Relaxed structures from a DFT study of Sb substituting for Si at the Σ11 (113)[1-10] symmetric tilt grain boundary in fluorite NiSi2

They can include metastable forms and reference structures, such as a clean host or a free molecule. Learned potentials proposed many of the starting structures, and made any amorphous part.

A slab (Ni42SbSi83), relaxed in r2SCAN with the first 21 atoms held:
126
Lattice="5.7128 -6.3158 0 5.7128 6.3158 0 0 0 35.05" pbc="T T F"
Ni 3.911 -2.376 16.39
Ni 7.72 -2.376 16.39
Ni 5.816 3.94 16.39
Si 3.719 -0.104 16.989
Si 7.528 -0.104 16.989
Si 5.624 6.212 16.989
Si 3.239 -3.394 18.323
Si 7.047 -3.394 18.323
Si 5.179 -1.893 18.329
Si 8.988 -1.893 18.329
Ni 1.791 0.472 18.328
Ni 5.599 0.472 18.328
Ni 9.408 0.472 18.328
Si 5.143 2.922 18.323
Si 7.084 4.423 18.329
Si 3.718 -0.099 19.673
Si 7.527 -0.099 19.673
Si 5.623 6.217 19.673
Ni 3.9 -2.373 20.252
Ni 7.709 -2.373 20.252
Ni 5.804 3.943 20.252
Si 5.752 -2.816 6.496
Si 3.848 3.499 6.496
Si 7.656 3.499 6.496
Ni 1.944 -0.484 6.908
Ni 5.752 -0.484 6.908
Ni 9.561 -0.484 6.908
Si 1.938 1.874 7.084
Si 5.746 1.874 7.084
Si 9.555 1.874 7.084
Si 5.753 -6.231 7.939
Si 3.849 0.085 7.939
Si 7.657 0.085 7.939
Ni 5.747 -3.959 8.575
Ni 3.843 2.357 8.576
Ni 7.652 2.357 8.575
Si 1.941 -1.661 8.81
Si 5.75 -1.661 8.811
Si 9.558 -1.661 8.811
Si 3.843 -3.407 9.695
Si 7.652 -3.407 9.695
Si 5.747 2.909 9.695
Ni 3.847 -1.091 10.037
Ni 7.655 -1.091 10.037
Ni 5.751 5.225 10.037
Si 5.743 -5.144 10.489
Si 3.839 1.172 10.489
Si 7.647 1.172 10.489
Si 1.942 -0.552 11.232
Si 5.751 -0.552 11.232
Si 9.559 -0.553 11.232
Ni 1.932 1.723 11.746
Ni 5.741 1.723 11.746
Ni 9.549 1.723 11.745
Si 3.851 -2.287 12.031
Si 7.66 -2.287 12.031
Si 5.756 4.029 12.031
Si 5.741 -4.033 12.957
Si 3.837 2.283 12.957
Si 7.645 2.283 12.957
Ni 1.947 -1.726 13.213
Ni 5.755 -1.726 13.213
Ni 9.564 -1.726 13.213
Si 1.933 0.532 13.733
Si 5.741 0.532 13.733
Si 9.55 0.532 13.733
Si 3.847 -1.198 14.478
Si 7.656 -1.198 14.478
Si 5.752 5.118 14.478
Ni 5.735 -5.24 14.959
Ni 3.83 1.075 14.961
Ni 7.639 1.075 14.959
Si 5.788 -2.893 15.271
Si 3.883 3.423 15.271
Si 7.692 3.423 15.271
Si 1.905 1.607 16.232
Si 5.715 1.607 16.232
Si 9.523 1.607 16.232
Si 1.894 1.612 20.423
Si 5.705 1.612 20.423
Si 9.513 1.612 20.42
Si 5.777 -2.884 21.383
Si 3.871 3.429 21.381
Si 7.678 3.431 21.383
Ni 5.718 -5.227 21.695
Ni 3.819 1.086 21.694
Ni 7.633 1.089 21.695
Si 3.832 -1.191 22.173
Si 7.644 -1.188 22.165
Si 5.731 5.128 22.165
Si 1.917 0.546 22.924
Si 5.733 0.545 22.925
Si 9.538 0.542 22.935
Ni 1.916 -1.712 23.427
Ni 5.751 -1.712 23.428
Ni 9.546 -1.719 23.422
Si 5.725 -4.014 23.699
Si 3.821 2.293 23.703
Si 7.63 2.303 23.699
Si 3.833 -2.266 24.609
Si 7.653 -2.261 24.643
Si 5.728 4.055 24.642
Ni 1.906 1.746 24.9
Ni 5.736 1.747 24.901
Ni 9.534 1.766 24.901
Si 1.917 -0.535 25.407
Si 5.748 -0.534 25.408
Si 9.545 -0.51 25.393
Si 3.822 1.199 26.148
Si 5.716 -5.098 26.176
Si 7.642 1.219 26.176
Ni 3.832 -1.068 26.524
Ni 7.65 -1.05 26.578
Ni 5.728 5.266 26.576
Si 3.83 -3.366 27.033
Si 7.642 -3.382 26.995
Si 5.73 2.934 26.996
Si 1.948 -1.546 27.97
Si 5.706 -1.547 27.971
Ni 5.754 -3.876 28.059
Ni 3.829 2.334 28.056
Ni 7.618 2.441 28.059
Sb 9.54 -1.466 28.481
Si 3.83 0.097 28.56
Si 0.278 0.222 28.588
Si 7.379 0.222 28.588

A slab (Ni42SbSi83), relaxed in r2SCAN with the first 21 atoms held:
126
Lattice="5.7128 -6.3158 0 5.7128 6.3158 0 0 0 35.05" pbc="T T F"
Ni 3.911 -2.376 16.39
Ni 7.72 -2.376 16.39
Ni 5.816 3.94 16.39
Si 3.719 -0.104 16.989
Si 7.528 -0.104 16.989
Si 5.624 6.212 16.989
Si 3.239 -3.394 18.323
Si 7.047 -3.394 18.323
Si 5.179 -1.893 18.329
Si 8.988 -1.893 18.329
Ni 1.791 0.472 18.328
Ni 5.599 0.472 18.328
Ni 9.408 0.472 18.328
Si 5.143 2.922 18.323
Si 7.084 4.423 18.329
Si 3.718 -0.099 19.673
Si 7.527 -0.099 19.673
Si 5.623 6.217 19.673
Ni 3.9 -2.373 20.252
Ni 7.709 -2.373 20.252
Ni 5.804 3.943 20.252
Si 5.49 -2.696 6.468
Si 7.651 3.484 6.496
Si 4.094 3.618 6.467
Sb 1.934 1.959 6.584
Ni 1.94 -0.563 6.922
Ni 9.579 -0.451 6.923
Ni 5.725 -0.45 6.923
Si 5.766 1.873 7.101
Si 9.526 1.872 7.1
Si 7.653 0.071 7.945
Si 5.752 -6.257 7.988
Si 3.841 0.059 7.987
Ni 5.748 -3.943 8.526
Ni 3.838 2.372 8.528
Ni 7.649 2.35 8.575
Si 1.937 -1.675 8.843
Si 5.756 -1.651 8.821
Si 9.544 -1.652 8.821
Si 3.848 -3.41 9.688
Si 7.649 -3.387 9.697
Si 5.737 2.905 9.688
Ni 3.85 -1.104 10.057
Ni 7.651 -1.082 10.053
Ni 5.739 5.211 10.057
Si 5.753 -5.141 10.457
Si 3.825 1.175 10.458
Si 7.645 1.173 10.495
Si 1.938 -0.558 11.242
Si 5.748 -0.549 11.243
Si 9.555 -0.55 11.244
Ni 1.93 1.721 11.735
Ni 5.726 1.728 11.729
Ni 9.56 1.728 11.729
Si 3.852 -2.289 12.046
Si 7.657 -2.291 12.036
Si 5.75 4.026 12.046
Si 7.643 2.284 12.944
Si 5.743 -4.031 12.955
Si 3.83 2.285 12.955
Ni 1.944 -1.729 13.22
Ni 5.757 -1.726 13.218
Ni 9.557 -1.726 13.218
Si 1.932 0.532 13.731
Si 5.738 0.534 13.727
Si 9.553 0.534 13.727
Si 3.845 -1.198 14.482
Si 7.654 -1.195 14.483
Si 5.75 5.117 14.482
Ni 7.639 1.08 14.947
Ni 5.735 -5.239 14.956
Ni 3.83 1.076 14.956
Si 5.788 -2.894 15.273
Si 3.882 3.422 15.273
Si 7.692 3.423 15.274
Si 1.905 1.608 16.232
Si 5.715 1.608 16.231
Si 9.521 1.608 16.23
Si 1.895 1.614 20.426
Si 5.704 1.614 20.426
Si 9.512 1.614 20.426
Si 5.775 -2.887 21.382
Si 3.871 3.428 21.382
Si 7.679 3.428 21.381
Ni 5.723 -5.226 21.698
Ni 3.818 1.089 21.698
Ni 7.627 1.089 21.699
Si 3.832 -1.188 22.165
Si 7.641 -1.188 22.164
Si 5.736 5.128 22.165
Si 1.921 0.549 22.939
Si 5.729 0.549 22.939
Si 9.538 0.549 22.939
Ni 1.93 -1.716 23.413
Ni 5.738 -1.716 23.414
Ni 9.547 -1.716 23.414
Si 5.726 -4.016 23.711
Si 3.822 2.3 23.711
Si 7.631 2.3 23.711
Si 3.834 -2.265 24.616
Si 7.642 -2.264 24.616
Si 5.738 4.051 24.616
Ni 1.918 1.76 24.918
Ni 5.726 1.76 24.918
Ni 9.535 1.76 24.918
Si 1.93 -0.529 25.398
Si 5.738 -0.529 25.398
Si 9.547 -0.529 25.398
Si 5.728 -5.103 26.185
Si 3.824 1.213 26.185
Si 7.633 1.213 26.185
Ni 3.834 -1.062 26.528
Ni 7.642 -1.062 26.528
Ni 5.738 5.254 26.528
Si 3.832 -3.352 27.044
Si 7.64 -3.353 27.044
Si 5.736 2.963 27.044
Si 1.925 -1.543 27.978
Si 5.733 -1.544 27.977
Si 9.542 -1.543 27.978
Ni 5.735 -3.907 28.075
Ni 3.831 2.409 28.075
Ni 7.64 2.41 28.075
Si 5.739 -6.202 28.563
Si 3.835 0.114 28.562
Si 7.644 0.114 28.563

A slab (Ni42SbSi83), relaxed in r2SCAN with the first 21 atoms held:
126
Lattice="5.7128 -6.3158 0 5.7128 6.3158 0 0 0 35.05" pbc="T T F"
Ni 3.911 -2.376 16.39
Ni 7.72 -2.376 16.39
Ni 5.816 3.94 16.39
Si 3.719 -0.104 16.989
Si 7.528 -0.104 16.989
Si 5.624 6.212 16.989
Si 3.239 -3.394 18.323
Si 7.047 -3.394 18.323
Si 5.179 -1.893 18.329
Si 8.988 -1.893 18.329
Ni 1.791 0.472 18.328
Ni 5.599 0.472 18.328
Ni 9.408 0.472 18.328
Si 5.143 2.922 18.323
Si 7.084 4.423 18.329
Si 3.718 -0.099 19.673
Si 7.527 -0.099 19.673
Si 5.623 6.217 19.673
Ni 3.9 -2.373 20.252
Ni 7.709 -2.373 20.252
Ni 5.804 3.943 20.252
Sb 3.847 3.468 6.174
Si 5.738 -2.832 6.496
Si 7.662 3.485 6.496
Ni 1.92 -0.52 6.917
Ni 5.771 -0.521 6.917
Ni 9.559 -0.409 6.939
Si 1.864 1.799 7.126
Si 5.815 1.799 7.129
Si 9.553 1.9 7.109
Si 3.846 0.059 7.92
Si 5.749 -6.232 7.973
Si 7.657 0.083 7.973
Ni 3.841 2.351 8.527
Ni 5.748 -3.958 8.591
Ni 7.648 2.358 8.59
Si 1.939 -1.671 8.828
Si 5.748 -1.671 8.828
Si 9.555 -1.655 8.829
Si 3.841 -3.401 9.708
Si 7.662 -3.403 9.686
Si 5.733 2.913 9.687
Ni 3.844 -1.085 10.032
Ni 7.658 -1.096 10.046
Ni 5.742 5.219 10.045
Si 5.742 -5.147 10.502
Si 3.838 1.174 10.464
Si 7.647 1.169 10.501
Si 1.941 -0.551 11.232
Si 5.746 -0.551 11.232
Si 9.556 -0.551 11.245
Ni 1.942 1.727 11.728
Ni 5.73 1.727 11.728
Ni 9.549 1.727 11.749
Si 3.85 -2.282 12.034
Si 7.665 -2.289 12.038
Si 5.748 4.027 12.038
Si 5.746 -4.03 12.953
Si 3.836 2.286 12.957
Si 7.638 2.286 12.953
Ni 1.943 -1.724 13.209
Ni 5.756 -1.724 13.209
Ni 9.562 -1.723 13.22
Si 1.937 0.535 13.728
Si 5.739 0.535 13.728
Si 9.55 0.536 13.739
Si 3.847 -1.198 14.48
Si 7.654 -1.195 14.483
Si 5.752 5.12 14.483
Ni 5.739 -5.236 14.954
Ni 3.831 1.076 14.957
Ni 7.635 1.08 14.955
Si 5.788 -2.889 15.27
Si 3.884 3.423 15.275
Si 7.691 3.427 15.27
Si 1.907 1.608 16.234
Si 5.713 1.607 16.234
Si 9.523 1.608 16.23
Si 1.895 1.614 20.426
Si 5.704 1.613 20.426
Si 9.513 1.614 20.426
Si 5.775 -2.887 21.382
Si 3.871 3.428 21.382
Si 7.679 3.429 21.382
Ni 5.723 -5.226 21.699
Ni 3.819 1.089 21.699
Ni 7.628 1.09 21.698
Si 3.832 -1.188 22.165
Si 7.641 -1.188 22.164
Si 5.737 5.128 22.164
Si 1.921 0.549 22.94
Si 5.73 0.549 22.939
Si 9.538 0.549 22.94
Ni 1.93 -1.716 23.414
Ni 5.739 -1.716 23.414
Ni 9.547 -1.716 23.413
Si 5.727 -4.016 23.712
Si 3.822 2.3 23.712
Si 7.631 2.3 23.711
Si 3.834 -2.264 24.617
Si 7.643 -2.264 24.617
Si 5.738 4.051 24.616
Ni 1.918 1.76 24.919
Ni 5.727 1.76 24.919
Ni 9.535 1.76 24.919
Si 1.93 -0.529 25.398
Si 5.738 -0.529 25.398
Si 9.547 -0.529 25.398
Si 5.728 -5.103 26.185
Si 3.824 1.212 26.185
Si 7.633 1.213 26.185
Ni 3.834 -1.062 26.528
Ni 7.643 -1.062 26.528
Ni 5.738 5.254 26.528
Si 3.832 -3.352 27.045
Si 7.641 -3.352 27.045
Si 5.737 2.963 27.045
Si 1.925 -1.543 27.978
Si 5.734 -1.544 27.978
Si 9.543 -1.543 27.978
Ni 5.736 -3.907 28.076
Ni 3.831 2.409 28.076
Ni 7.64 2.409 28.076
Si 5.74 -6.202 28.563
Si 3.835 0.114 28.563
Si 7.644 0.114 28.563
